Relaxed surfaces of MgAl2O4 (P213)

Miller indices refer to the conventional cell with roughly a = 8.1 Å. A slab's termination, or an adsorbate's site, needn't be the most stable one. Unless it was free, the lattice is the bulk crystal's, which may come from another functional.

A (100) slab (32 Al, 16 Mg and 64 O atoms), relaxed in r2SCAN:
112
Lattice="8.067 0 0 0 8.067 0 0 0 30.4359" pbc="T T F"
O 1.061 4.773 7.938
O 2.97 6.703 7.94
O 5.263 1.192 7.967
O 7.083 2.935 8.118
O 4.951 4.682 8.142
Mg 7.036 5.041 8.228
Mg 1.112 7.057 8.158
Al 7.005 0.992 8.326
O 0.792 1.133 8.288
Al 5.086 2.908 8.337
O 2.994 3.112 8.338
Al 2.989 4.984 8.27
O 7.184 7.173 8.304
Al 0.904 3.022 8.41
Mg 4.046 8.001 8.911
Al 1.068 0.946 10.245
O 7.115 0.927 10.199
O 2.905 1.048 10.151
O 1.112 2.87 10.202
Al 3.031 2.911 10.221
O 4.959 2.908 10.191
O 2.976 4.942 10.151
Mg 5.006 5.058 10.203
O 7.018 5.2 10.217
Al 7.026 7.037 10.209
O 0.968 7.136 10.255
O 5.147 7.08 10.292
Al 2.007 6.012 11.219
Al 6.079 1.971 11.253
O 2.884 2.977 12.031
O 1.016 1.149 12.069
Al 1.026 2.99 12.147
Al 7.048 5.042 12.096
O 6.964 6.93 12.08
Mg 3.032 0.966 12.187
O 7.148 3.115 12.153
O 0.928 4.937 12.246
O 5.207 5.144 12.183
Al 5.073 7.011 12.154
O 5.096 0.9 12.334
O 3.138 6.975 12.283
Mg 4.037 3.999 13.192
Mg 0.002 8.037 13.206
O 1.06 3.068 14.1
O 7.166 5.069 14.135
O 4.979 7.091 14.147
Mg 7.052 3.001 14.229
Al 1.029 5.042 14.224
O 1.172 6.901 14.199
Al 3.015 6.99 14.242
O 3.095 0.867 14.269
Al 5.073 0.985 14.26
O 5.039 2.829 14.333
O 2.923 5.102 14.297
O 6.938 0.981 14.371
Al 2.021 1.994 15.229
Al 6.046 6.028 15.207
O 5.144 1.069 16.139
O 1.129 5.014 16.065
O 3.028 6.863 16.103
Al 7.038 1.008 16.211
O 6.895 2.867 16.237
Al 5.052 2.956 16.194
O 4.971 4.901 16.167
Al 2.994 5.018 16.176
Mg 1.015 7.034 16.207
O 0.901 1.036 16.301
O 3.088 3.058 16.289
O 7.007 7.101 16.336
Mg 8.065 4.004 17.23
Mg 4.03 8.032 17.244
O 2.971 4.934 18.102
O 7.139 0.904 18.19
O 4.929 2.941 18.153
Mg 5.035 5 18.248
Al 1.019 1.009 18.34
O 2.86 1.111 18.253
Al 2.994 2.977 18.281
Al 7.041 7.023 18.289
O 0.919 7.149 18.283
O 1.103 2.897 18.356
O 7.051 5.182 18.367
O 5.183 7.011 18.405
Al 6.06 1.979 19.217
Al 1.988 6.004 19.183
O 2.92 3.046 20.144
Mg 3.061 1.024 20.233
O 1.049 1.167 20.219
Al 1.041 3.004 20.227
O 7.099 3.102 20.181
O 0.952 4.96 20.237
Al 6.999 4.98 20.191
O 3.108 6.941 20.245
Al 5.036 6.945 20.215
O 6.955 6.903 20.234
O 5.091 0.909 20.285
O 5.162 5.081 20.285
Mg 4.021 3.967 21.524
Al 7.163 7.056 22.026
O 0.883 3.139 22.132
Al 1.062 5.025 22.11
O 7.275 5.166 22.148
Al 2.981 6.941 22.099
O 5.073 7.145 22.098
Mg 1.031 1.008 22.208
Al 5.078 0.951 22.166
O 3.116 0.648 22.293
Mg 6.955 3.023 22.278
O 0.984 6.968 22.317
O 7.006 0.74 22.498
O 5.097 2.67 22.496
O 2.804 5.225 22.468

A (110) slab (32 Al, 16 Mg and 64 O atoms), relaxed in r2SCAN:
112
Lattice="8.067 0 0 0 11.4084 0 0 0 25.9177" pbc="T T F"
O 2.659 8.801 7.303
O 2.788 2.917 7.418
O 7.295 3.086 7.445
O 7.278 9.068 7.386
Al 0.962 2.924 7.588
Al 0.906 8.728 7.598
O 1.173 1.418 8.513
O 4.907 1.525 8.633
O 0.988 7.294 8.649
Mg 3.154 7.251 8.603
Al 6.07 8.653 8.643
Mg 7.987 11.344 8.625
Al 3.094 1.583 8.741
Al 6.007 2.924 8.656
O 1.247 4.331 8.656
Mg 8 5.699 8.662
O 5.164 7.117 8.728
O 4.854 9.929 8.703
Al 3.095 4.15 8.843
O 4.899 4.345 8.752
Al 3.071 9.853 8.806
O 1.178 9.951 8.879
O 3 0.047 9.903
Mg 5.085 0.03 9.992
O 2.935 2.82 10.033
O 3.09 5.652 9.985
Al 5.103 5.746 10.019
O 2.867 8.581 10.056
Mg 0.979 2.848 10.206
O 6.944 5.585 10.195
Al 1.033 8.547 10.184
O 7.183 8.675 10.197
O 7.072 0.034 10.271
O 7.024 2.836 10.269
Al 7.017 1.393 11.541
Al 6.998 4.309 11.536
O 5.127 4.426 11.505
Al 2.035 5.713 11.515
O 5.043 6.917 11.485
Mg 7.032 7.124 11.537
O 1.045 7.239 11.531
Mg 4.073 8.548 11.548
Al 7.043 10.03 11.529
Al 2.012 11.4 11.503
O 5.172 1.303 11.624
Mg 4.064 2.846 11.593
O 0.9 4.282 11.64
O 0.959 9.89 11.583
O 5.212 10.078 11.587
O 0.932 1.452 11.66
O 6.967 0 12.806
O 7.122 2.851 12.893
O 6.886 5.613 12.852
Al 5.042 5.694 12.861
O 3.135 11.323 12.933
Al 5.068 11.384 12.87
O 3.089 5.705 13.025
Al 1.034 8.581 13.048
O 7.169 8.642 12.984
Al 1.008 2.862 13.057
O 2.852 2.944 13.065
O 2.934 8.556 13.112
O 4.934 4.274 14.278
Mg 0.031 5.71 14.325
O 4.965 7.104 14.257
O 1.139 7.253 14.294
O 1.179 9.887 14.331
O 4.993 10.074 14.335
Mg 0.04 0.008 14.37
O 5.078 1.318 14.387
Mg 2.999 1.432 14.381
O 1.01 1.64 14.433
Al 6.068 2.843 14.402
O 1.093 4.13 14.413
Al 2.965 4.248 14.381
Al 2.984 7.163 14.377
Al 6.046 8.565 14.415
Al 3.009 9.935 14.388
O 2.99 5.72 15.649
O 3.038 8.522 15.646
Al 5.067 0.009 15.734
O 2.91 2.972 15.723
Mg 5.013 5.708 15.712
O 3.15 11.29 15.721
Al 1.07 2.81 15.899
O 7.124 2.904 15.933
O 6.969 5.736 15.885
Mg 1.051 8.526 15.926
O 6.9 11.384 15.862
O 7.033 8.51 16.015
O 5.212 10.013 17.038
Al 7.129 4.406 17.075
Al 7.104 10.111 17.112
O 1.131 1.439 17.19
O 0.865 4.212 17.166
Al 7.127 6.973 17.177
O 0.821 10.035 17.215
O 5.021 1.262 17.268
Mg 7.187 1.305 17.315
Mg 3.966 2.857 17.256
O 5.281 4.225 17.262
Al 1.974 5.632 17.261
O 0.873 7.031 17.285
Mg 3.954 8.621 17.293
Al 2.037 11.312 17.274
O 5.206 7.139 17.405
Al 4.996 5.632 18.329
Al 4.939 11.237 18.319
O 3.261 5.471 18.473
O 6.822 5.64 18.5
O 3.244 10.897 18.531
O 6.692 11.164 18.615

A (110) slab (32 Al, 16 Mg and 64 O atoms), relaxed in r2SCAN:
112
Lattice="8.067 0 0 0 11.4084 0 0 0 25.9799" pbc="T T F"
O 6.681 5.364 7.342
Mg 5.012 0.122 7.424
O 3.186 5.33 7.381
O 7.017 0.051 7.544
O 3.163 0.709 7.556
Al 4.902 5.453 7.615
Mg 3.84 2.589 8.58
Mg 7.165 6.968 8.632
Al 1.999 0.103 8.713
Al 2.007 5.626 8.664
O 5.072 6.896 8.653
O 1.078 7.145 8.711
O 5.245 10.035 8.707
O 0.814 4.284 8.85
Al 7.05 4.365 8.848
Mg 4.136 8.511 8.809
O 0.958 9.997 8.762
Al 7.174 10.155 8.825
Al 7.135 1.267 8.912
O 5.313 1.386 8.91
O 0.854 1.458 8.944
O 5.121 4.192 8.863
O 7.122 2.861 10.023
Al 1.089 8.532 10.011
O 7.146 8.613 9.97
Al 1.027 2.879 10.127
O 6.853 5.64 10.097
Al 5.055 0.001 10.159
O 2.857 2.933 10.189
Al 5.034 5.658 10.201
O 2.952 8.544 10.242
O 3.165 11.315 10.201
O 6.93 11.357 10.153
O 3.117 5.688 10.267
O 4.975 7.094 11.448
O 1.132 7.253 11.414
O 1.167 9.858 11.433
Al 6.04 2.847 11.542
Al 2.98 4.238 11.539
O 4.931 4.292 11.546
Al 2.97 7.151 11.549
Al 6.066 8.559 11.52
O 4.981 10.052 11.546
O 5.08 1.299 11.615
Mg 2.996 1.436 11.572
O 0.995 1.648 11.594
O 1.106 4.151 11.562
Mg 0.015 5.723 11.584
Al 2.989 9.931 11.552
Mg 0.069 11.394 11.649
O 3.026 8.523 12.769
Al 1.028 2.88 12.934
O 2.893 2.971 12.859
O 2.969 5.74 12.905
Mg 0.999 8.545 12.917
O 7.117 2.978 13.014
O 3.083 11.282 12.966
Al 5.062 11.381 13.046
Mg 5.032 5.715 13.063
O 7.002 8.52 13.075
O 6.926 11.29 13.121
O 7.059 5.737 13.211
Mg 4.103 2.867 14.331
Al 2.007 0.005 14.438
O 5.029 1.204 14.386
Mg 7.029 1.416 14.408
O 1.047 1.553 14.365
O 0.948 4.209 14.434
Al 7.023 4.329 14.428
Al 7.004 7.11 14.431
Mg 4.048 8.538 14.396
O 0.898 9.969 14.434
Al 7.014 10.022 14.44
O 5.139 10.109 14.418
O 5.2 4.403 14.547
Al 2.032 5.702 14.46
O 0.941 7.166 14.532
O 5.166 7.008 14.566
O 6.985 5.717 15.738
O 7.15 8.573 15.713
Al 1.021 2.851 15.82
O 2.896 2.903 15.827
O 7.198 2.946 15.778
Al 1 8.603 15.779
O 6.891 11.328 15.791
O 2.82 8.621 15.883
Al 5.061 11.382 15.853
O 3.112 5.647 16.01
Al 5.123 5.729 15.969
O 3.089 11.4 15.957
O 4.887 1.394 17.036
O 1.28 1.466 17.07
Al 3.101 1.586 17.068
Al 3.016 9.896 17.131
O 4.848 9.977 17.13
O 1.088 10.068 17.117
Al 3.141 4.106 17.155
O 4.991 4.263 17.218
Mg 0.103 5.75 17.171
Al 6.032 2.749 17.266
O 1.211 4.226 17.273
O 5.111 7.116 17.269
Mg 3.132 7.292 17.348
O 1.038 7.365 17.327
Al 6.04 8.635 17.316
Mg 7.874 0.263 17.399
O 7.196 2.143 18.424
O 2.984 2.801 18.436
Al 0.868 8.807 18.365
Mg 0.978 2.73 18.556
O 2.647 8.897 18.638
O 7.22 8.931 18.599

A (302) slab (80 Al, 40 Mg and 160 O atoms), relaxed in r2SCAN:
280
Lattice="8.067 0 0 0 29.0859 0 0 0 29.4806" pbc="T T F"
O 2.811 3.889 7.316
O 7.291 4.261 7.358
Al 1.01 3.958 7.482
Mg 7.554 6.177 7.986
O 1.269 5.577 8.196
O 4.944 5.573 8.35
O 2.651 27.378 8.285
O 7.259 27.505 8.304
Al 3.087 5.431 8.487
O 1.144 2.634 8.639
Al 5.959 4.07 8.602
Al 0.893 27.347 8.59
O 4.91 2.681 8.751
Al 3.1 2.801 8.861
Mg 0.007 1.167 9.154
O 4.86 28.791 9.412
O 3.138 6.956 9.467
O 6.868 7.054 9.465
Al 3.071 28.725 9.521
Al 4.984 7.023 9.638
O 2.773 21.613 9.59
O 7.28 21.778 9.576
Al 6.059 27.492 9.621
O 1.161 28.836 9.559
Al 0.946 21.654 9.757
O 2.965 4.258 9.874
Mg 3.139 26.131 9.897
O 1.01 26.187 9.94
O 5.135 26.026 10.041
Mg 1.021 4.313 10.124
O 7.042 4.313 10.105
O 2.974 1.471 10.256
Mg 8.013 24.624 10.251
Mg 5.079 1.437 10.398
O 5.088 8.532 10.533
O 1.235 23.257 10.507
O 1.005 8.846 10.573
Mg 7.054 8.827 10.605
O 2.652 16.187 10.558
O 7.283 16.547 10.599
O 4.887 23.292 10.604
O 7.065 1.533 10.678
Al 3.083 23.113 10.732
Al 2.038 7.444 10.828
Al 5.996 21.875 10.796
Al 0.903 16.187 10.874
O 1.154 20.363 10.967
O 2.863 27.763 11.02
O 5.181 6.028 11.139
Al 7.05 6.018 11.142
O 4.893 20.505 11.06
O 7.178 27.855 11.139
O 0.895 5.974 11.208
Al 3.079 20.573 11.156
Al 1.029 27.719 11.161
Mg 7.965 18.903 11.351
Mg 4.048 4.538 11.477
O 3.077 24.822 11.553
Al 5.091 24.919 11.564
O 5.172 3.019 11.738
Al 7.02 3.107 11.685
O 7.273 10.487 11.736
O 4.853 17.572 11.72
O 0.939 3.164 11.752
Al 1.091 10.245 11.762
O 2.946 10.359 11.823
Al 3.073 17.499 11.835
O 6.934 24.801 11.764
Al 2.015 1.7 11.899
Al 6.067 16.303 11.906
O 1.191 17.629 11.902
Mg 3.141 14.887 12.136
O 0.955 0.232 12.25
O 5.206 0.424 12.218
Al 7.037 0.358 12.19
O 6.907 7.507 12.154
Al 5.066 7.672 12.166
O 0.968 14.984 12.178
O 2.923 22.052 12.167
O 3.121 7.573 12.33
O 5.157 14.816 12.266
Mg 0.967 22.101 12.333
O 7.012 22.111 12.396
O 1.298 11.974 12.522
Mg 0.015 13.348 12.492
Mg 4.076 27.988 12.499
O 2.999 19.302 12.602
O 7.14 4.773 12.717
Mg 5.079 19.299 12.683
O 1.043 26.696 12.739
O 4.954 12.061 12.826
O 5.033 26.364 12.767
Mg 7.023 26.58 12.77
Al 1.014 4.84 12.907
O 2.847 4.887 12.887
Al 3.135 11.817 12.886
Al 6.057 10.656 13.027
O 7.066 19.359 12.956
Al 2.023 25.184 13.04
Al 5.066 1.957 13.239
O 6.969 1.96 13.168
O 3.138 1.895 13.302
O 4.987 9.178 13.267
O 1.181 9.306 13.294
Al 3.035 9.251 13.321
O 2.868 16.493 13.305
Al 6.992 23.808 13.336
O 5.119 23.919 13.282
Al 1.036 16.49 13.439
O 7.182 16.635 13.428
O 0.891 23.802 13.446
Mg 0.027 7.852 13.608
Mg 4.061 22.38 13.687
O 3.095 13.577 13.759
Al 5.115 13.68 13.78
Al 2.997 6.438 13.934
O 4.957 6.43 13.864
Al 7.01 20.939 13.931
O 7.161 28.357 13.879
O 1.109 6.32 13.982
O 6.965 13.597 13.983
O 5.164 20.868 14.038
O 0.926 21.02 14.038
Al 1.03 28.3 13.964
O 2.929 28.287 14.029
Al 6.09 5.073 14.23
Al 2.006 19.549 14.171
O 3.003 10.806 14.347
Al 5.034 25.431 14.357
O 6.879 25.351 14.363
O 5.09 3.546 14.462
Mg 2.999 3.673 14.471
O 1.009 3.881 14.473
Mg 1.023 10.9 14.452
Al 7.043 18.214 14.465
O 5.21 18.271 14.524
O 3.081 25.465 14.519
O 7.05 10.928 14.58
O 0.957 18.087 14.56
Mg 0.043 2.269 14.714
Mg 4.076 16.749 14.766
O 4.99 0.931 14.92
O 3.017 8.09 14.901
O 1.176 0.747 14.956
Al 3.009 0.804 15.016
Mg 5.056 8.118 15.029
O 5.042 15.137 15.008
Mg 7.032 15.344 15.009
O 1.057 15.472 15.019
O 7.114 22.638 14.962
O 7.036 8.211 15.134
Al 1.001 22.672 15.123
O 2.846 22.753 15.118
Al 2.056 13.944 15.251
Al 6.039 28.555 15.309
O 4.959 27.084 15.443
O 1.131 27.235 15.442
O 2.931 5.421 15.497
Al 7.03 12.58 15.546
O 5.143 12.698 15.499
Al 5.063 19.803 15.516
O 6.963 19.817 15.451
Al 2.977 27.165 15.55
O 0.924 12.588 15.617
O 3.127 19.746 15.602
Al 1.082 5.338 15.701
O 7.128 5.44 15.721
Mg 0.028 25.724 15.794
Mg 4.061 11.166 15.872
Al 5.069 2.527 16.041
O 4.924 24.301 16.035
O 3.148 2.383 16.052
Al 2.958 24.295 16.145
O 6.901 2.525 16.176
O 5.214 9.711 16.186
O 0.954 9.84 16.214
Al 7.069 9.767 16.16
Al 1.033 17.06 16.241
O 7.172 17.123 16.178
O 1.085 24.185 16.199
O 2.935 17.058 16.313
Al 6.056 22.92 16.441
Al 2.024 8.362 16.453
O 3.033 28.745 16.524
Al 7.169 7.201 16.594
O 6.881 14.131 16.593
Al 5.047 14.178 16.573
O 0.92 6.956 16.654
O 5.076 21.407 16.742
Mg 2.99 21.524 16.71
O 0.999 21.74 16.714
O 3.107 14.245 16.763
Mg 1.045 28.804 16.797
O 7.032 28.802 16.878
Mg 4.049 5.67 16.988
O 5.332 7.044 16.959
Mg 0.043 20.116 16.982
O 2.979 25.992 17.084
Mg 5.001 26.003 17.147
O 1.123 4.202 17.215
O 7.155 11.445 17.151
O 4.989 18.785 17.231
O 5.002 4.033 17.302
Mg 7.174 4.131 17.345
Al 1.032 11.346 17.315
O 2.873 11.511 17.326
O 1.173 18.594 17.263
Al 3.004 18.659 17.291
O 6.956 26.052 17.313
O 5.224 1.389 17.579
Al 7.107 1.518 17.645
Al 2.034 2.715 17.574
Al 6.048 17.318 17.581
O 3.24 8.531 17.745
O 6.979 8.659 17.657
Al 5.124 8.773 17.718
O 4.972 15.854 17.729
O 1.139 15.999 17.743
O 2.9 23.303 17.717
O 0.819 1.446 17.761
Al 2.987 15.91 17.795
Al 1.058 23.184 17.916
O 7.11 23.281 17.928
Mg 0.015 14.48 18.003
Mg 3.932 0.115 18.129
O 1.148 12.99 18.341
Al 3.017 13 18.338
O 4.929 13.044 18.273
O 3.144 20.248 18.342
Al 5.063 20.385 18.319
Al 7.112 27.531 18.324
O 0.859 27.599 18.42
O 6.896 20.34 18.461
O 5.188 27.741 18.514
Al 4.937 2.831 18.607
Al 6.071 11.573 18.653
Al 7.116 24.99 18.749
Al 1.962 26.228 18.685
O 3.032 17.485 18.803
O 3.249 2.471 18.881
O 6.686 2.831 18.922
Mg 3.021 10.191 18.875
O 5.039 10.172 18.907
O 1.054 10.486 18.948
O 0.853 24.811 18.877
O 5.268 24.847 18.974
Mg 1.046 17.581 19.083
O 7.008 17.546 19.224
Mg 3.979 23.479 19.229
O 3.008 14.705 19.375
Mg 5.055 14.705 19.356
O 1.102 22.077 19.44
O 5.043 21.917 19.541
O 6.998 14.76 19.606
Mg 7.172 21.973 19.583
Al 4.979 26.45 19.724
Al 0.95 11.995 19.842
O 5.194 19.268 19.921
Al 2.025 20.611 19.86
O 3.247 26.326 19.904
O 6.806 26.491 19.89
O 2.834 11.964 20.016
O 7.171 12.061 20.014
Al 7.104 19.379 19.96
O 0.826 19.313 20.068
Mg 4.041 17.85 20.326
Al 7.133 16.217 20.62
O 0.876 16.337 20.729
O 5.177 16.384 20.842
Al 1.925 14.948 20.879
Al 4.926 20.757 20.891
Al 7.12 13.587 20.993
O 0.91 13.445 21.131
O 3.225 20.598 21.177
O 6.685 20.726 21.196
O 5.302 13.44 21.284
Mg 3.52 12.84 21.494
Al 5.043 15.06 21.999
O 3.258 14.757 22.123
O 6.845 15.128 22.165

A (320) slab (80 Al, 40 Mg and 160 O atoms), relaxed in r2SCAN:
280
Lattice="8.067 0 0 0 29.0859 0 0 0 28.4258" pbc="T T F"
O 6.677 28.402 7.202
O 3.203 28.634 7.258
Al 4.897 28.429 7.53
Mg 5.01 5.371 8.5
O 2.744 19.741 8.522
O 7.255 19.872 8.545
O 0.808 27.105 8.457
Al 6.996 27.109 8.493
Al 2.031 28.451 8.532
O 7.013 5.28 8.6
O 5.148 27.047 8.603
Al 0.909 19.697 8.682
O 5.136 0.614 8.826
Mg 7.186 0.626 8.752
O 3.166 5.956 8.754
O 1.083 0.839 8.929
Mg 4.119 2.124 9.215
O 6.684 10.56 9.433
O 1.174 18.055 9.351
O 7.197 25.482 9.397
O 0.961 3.637 9.519
O 5.226 3.665 9.484
O 3.186 10.602 9.467
O 4.842 18.111 9.463
O 2.767 25.535 9.529
Al 7.171 3.749 9.61
Al 3.039 18.205 9.603
Al 0.984 25.652 9.557
Al 4.903 10.603 9.718
Al 5.98 19.512 9.701
Al 1.998 5.121 9.762
Mg 0.748 16.325 10.006
O 1.195 20.928 9.976
O 6.899 28.186 9.995
Mg 3.838 7.552 10.109
Al 3.061 20.738 10.114
O 4.874 20.903 10.076
Al 5.073 28.183 10.065
Al 7.139 6.214 10.168
O 5.324 6.342 10.198
O 0.855 6.419 10.243
Mg 8.03 22.388 10.222
O 3.119 28.217 10.171
Al 1.092 1.941 10.445
O 7.162 2.046 10.45
Mg 3.116 23.906 10.504
O 0.996 23.952 10.505
O 2.841 16.5 10.561
Mg 5.009 16.535 10.617
O 5.113 23.702 10.638
O 2.964 1.931 10.68
O 5.108 9.121 10.688
O 0.817 9.223 10.701
Al 7.049 9.274 10.717
Al 2.009 10.57 10.784
O 7.049 16.377 10.762
Al 6.05 25.202 10.755
O 5.1 11.814 11.018
Mg 7.163 11.859 11.015
O 6.931 4.694 11.142
O 1.069 12.069 11.12
O 2.914 19.227 11.082
Al 3.006 26.536 11.051
O 3.167 4.656 11.187
Al 5.056 4.73 11.151
O 1.097 26.473 11.196
O 4.929 26.579 11.187
O 6.996 19.178 11.306
Mg 0.959 19.278 11.261
Mg 4.162 13.34 11.516
O 3.068 22.006 11.525
Mg 0.011 28.019 11.456
O 4.985 0.261 11.609
O 1.147 0.437 11.607
O 7.123 7.586 11.573
O 0.903 14.883 11.639
Al 5.076 22.102 11.562
Al 2.987 0.304 11.679
Al 1.028 7.575 11.684
O 5.25 14.873 11.714
O 6.931 21.913 11.69
O 2.859 7.625 11.754
Al 6.07 1.684 11.925
Al 7.1 14.937 11.942
O 1.177 2.989 12.114
Al 1.024 24.902 12.148
O 2.857 25.012 12.142
Al 2.996 3.025 12.227
O 6.856 10.289 12.193
Al 2.048 16.197 12.185
O 4.986 3.147 12.267
Al 5.035 10.274 12.296
Al 6.995 17.599 12.318
O 7.151 25.007 12.3
O 3.115 10.322 12.358
O 5.155 17.445 12.386
O 0.894 17.601 12.424
Mg 0.07 4.444 12.613
Mg 4.04 18.989 12.622
Al 1.084 13.099 12.692
O 7.158 13.243 12.682
O 5.083 5.738 12.839
Mg 2.999 5.877 12.823
Al 6.981 20.442 12.81
O 5.117 20.545 12.803
O 2.984 27.742 12.768
O 0.997 6.088 12.883
O 2.935 13.148 12.892
O 0.877 20.387 12.929
Mg 5.023 27.679 12.889
Al 2.019 21.823 13.029
Al 6.045 7.263 13.068
O 7.055 27.675 13.063
O 3.029 1.413 13.16
O 5.026 22.998 13.247
Mg 7.027 23.207 13.245
Mg 1.008 1.42 13.305
O 1.11 8.549 13.334
Al 2.98 8.631 13.337
O 4.932 8.689 13.341
O 1.041 23.328 13.305
Al 5.069 15.947 13.44
O 6.944 16.009 13.352
O 7.005 1.342 13.469
O 3.188 15.865 13.468
Mg 4.081 24.633 13.525
Mg 0.014 10.071 13.681
O 4.963 11.462 13.788
O 1.135 11.618 13.795
O 3.089 4.077 13.894
Al 2.975 11.475 13.917
O 7.097 18.758 13.898
Al 7.04 26.068 13.917
O 6.931 4.052 14.045
Al 5.063 4.156 13.982
O 0.96 25.925 13.97
Al 0.988 18.729 14.071
O 2.835 18.777 14.088
Al 6.052 12.858 14.199
O 5.204 26.055 14.156
Al 2.019 27.415 14.226
O 1.171 14.217 14.27
O 6.869 21.495 14.337
Al 1.03 7.031 14.444
O 2.898 7.135 14.381
Al 5.022 21.544 14.355
O 7.122 7.11 14.532
Al 3.006 14.205 14.509
O 4.994 14.347 14.455
O 3.064 21.515 14.528
Al 7.008 28.798 14.508
O 5.168 28.655 14.631
O 0.929 28.81 14.638
Mg 4.048 1.116 14.745
Mg 0.048 15.64 14.9
O 2.971 9.845 14.957
Al 1.036 24.326 14.986
O 7.221 24.408 14.958
O 0.899 2.498 15.085
O 5.144 2.638 15.092
Al 7.014 2.556 15.089
Mg 5.041 9.766 15.121
O 5.074 16.945 15.121
O 2.911 24.264 15.074
Mg 2.993 17.066 15.181
O 0.993 17.275 15.179
O 7.063 9.774 15.266
Al 2.012 3.924 15.358
O 3.022 12.598 15.363
Al 6.052 18.449 15.397
O 5.03 5.099 15.543
Mg 0.99 12.593 15.537
O 4.911 19.886 15.497
O 6.969 27.124 15.534
Mg 7.032 5.31 15.603
O 1.05 5.449 15.587
O 1.083 19.728 15.623
Al 2.948 19.831 15.616
O 7.017 12.531 15.658
O 3.124 27.029 15.743
Al 5.118 27.174 15.734
Mg 4.104 6.743 15.812
Mg 0.006 21.283 15.804
O 4.928 22.671 16.002
O 1.122 22.828 16.039
Al 1.001 0.913 16.13
O 7.149 0.865 16.067
O 3.117 15.266 16.126
Al 2.961 22.674 16.107
O 2.823 0.898 16.233
O 0.953 8.04 16.159
Al 7.029 8.162 16.199
Al 6.081 24.075 16.241
O 5.21 8.198 16.312
O 6.89 15.261 16.283
Al 5.057 15.37 16.278
Al 2.036 9.503 16.501
Al 3.066 25.335 16.483
Al 5.062 3.612 16.742
O 6.892 3.561 16.672
Al 7.02 10.883 16.747
O 2.898 18.36 16.735
O 1.216 25.4 16.712
O 5.18 10.75 16.818
O 0.952 10.926 16.816
O 4.936 25.39 16.787
O 3.09 3.601 16.853
Al 1.042 18.171 16.864
O 7.102 18.267 16.901
Mg 0.129 26.933 16.91
Mg 4.044 12.254 16.97
O 2.962 21.095 17.12
O 7.2 6.531 17.239
O 0.896 13.694 17.238
O 5.13 13.8 17.23
Mg 4.993 20.995 17.165
Al 1.023 6.457 17.275
O 2.898 6.493 17.284
O 6.948 21.045 17.344
O 5.102 28.204 17.306
Al 7.039 13.737 17.374
Mg 3.129 28.414 17.411
O 1.067 28.458 17.408
Al 6.042 0.617 17.642
Al 3.016 1.913 17.709
O 4.851 1.964 17.724
O 1.075 2.066 17.738
O 6.997 9.256 17.746
Al 2.016 15.071 17.671
O 3.015 23.896 17.664
O 1.08 16.571 17.787
Mg 0.975 23.737 17.809
O 5.03 16.32 17.921
Mg 7.149 16.366 17.922
O 6.874 23.773 17.865
O 3.128 9.141 17.976
Al 5.126 9.246 17.981
O 1.29 4.844 18.228
O 4.889 4.768 18.183
Mg 3.996 17.885 18.204
Mg 7.872 3.635 18.317
Al 3.106 4.973 18.257
O 7.152 12.056 18.255
O 0.841 19.37 18.35
Al 7.095 19.534 18.312
Al 1.039 12.09 18.361
O 2.866 12.087 18.431
Mg 4.782 23.948 18.42
O 5.228 19.345 18.45
Al 0.869 0.584 18.707
Al 6.032 6.066 18.664
Al 1.946 20.761 18.724
Al 3.137 7.438 18.815
Al 7.073 22.067 18.822
O 1.193 7.522 18.942
O 4.994 7.55 18.907
Al 5.018 14.621 18.869
O 6.801 14.738 18.897
O 2.651 0.626 18.992
O 7.219 0.585 18.958
O 3.163 14.791 19.029
O 0.809 22.162 18.963
O 5.207 22.218 19.075
Mg 0.086 9.063 19.211
O 5.116 10.348 19.496
O 1.102 10.573 19.599
O 7.2 5.231 19.672
Mg 3.153 10.561 19.674
Al 4.942 20.576 19.744
O 2.979 5.907 19.826
O 1.115 13.226 19.822
Mg 0.976 5.816 19.926
Al 6.065 11.822 19.894
Al 2.963 13.164 19.933
O 3.221 20.401 19.88
O 6.777 20.532 19.904
O 4.841 13.168 19.969
Al 0.863 11.844 20.895
O 7.236 11.639 21.168
O 2.643 11.87 21.223
